Relaxed structures: NaLiZnO2

In NaLiZnO2, every O atom was replaced by S or Se. Each began in the structure of NaLiZnO2, and the atoms and the lattice relaxed within its symmetry.

NaLiZnO2 (P3m1), relaxed in AM05 (VASP):
{"group": "P3m1", "cell": {"a": 3.29, "c": 5.833}, "sites": [["Li", "1b", "1/3", "2/3", 0.3129], ["Na", "1a", 0, 0, 0.0005], ["O", "1b", "1/3", "2/3", 0.7161], ["O", "1c", "2/3", "1/3", 0.2626], ["Zn", "1c", "2/3", "1/3", 0.5986]]}

NaLiZnS2 (P3m1), relaxed in r2SCAN (VASP):
{"group": "P3m1", "cell": {"a": 3.941, "c": 6.737}, "sites": [["Li", "1b", "1/3", "2/3", 0.3331], ["Na", "1a", 0, 0, 0.0031], ["S", "1b", "1/3", "2/3", 0.7139], ["S", "1c", "2/3", "1/3", 0.2492], ["Zn", "1c", "2/3", "1/3", 0.5914]]}

NaLiZnS2 (P3m1), relaxed in AM05 (VASP):
{"group": "P3m1", "cell": {"a": 3.94, "c": 6.804}, "sites": [["Li", "1b", "1/3", "2/3", 0.3369], ["Na", "1a", 0, 0, 0.0042], ["S", "1b", "1/3", "2/3", 0.7098], ["S", "1c", "2/3", "1/3", 0.2507], ["Zn", "1c", "2/3", "1/3", 0.589]]}

NaLiZnSe2 (P3m1), relaxed in AM05 (VASP):
{"group": "P3m1", "cell": {"a": 4.132, "c": 7.11}, "sites": [["Li", "1b", "1/3", "2/3", 0.3402], ["Na", "1a", 0, 0, 0.0051], ["Se", "1b", "1/3", "2/3", 0.7128], ["Se", "1c", "2/3", "1/3", 0.246], ["Zn", "1c", "2/3", "1/3", 0.5866]]}

NaLiZnSe2 (P3m1), relaxed in LDA (SIESTA):
{"group": "P3m1", "cell": {"a": 4.074, "c": 6.905}, "sites": [["Li", "1b", "1/3", "2/3", 0.3385], ["Na", "1a", 0, 0, 0.0036], ["Se", "1b", "1/3", "2/3", 0.7217], ["Se", "1c", "2/3", "1/3", 0.2382], ["Zn", "1c", "2/3", "1/3", 0.5887]]}
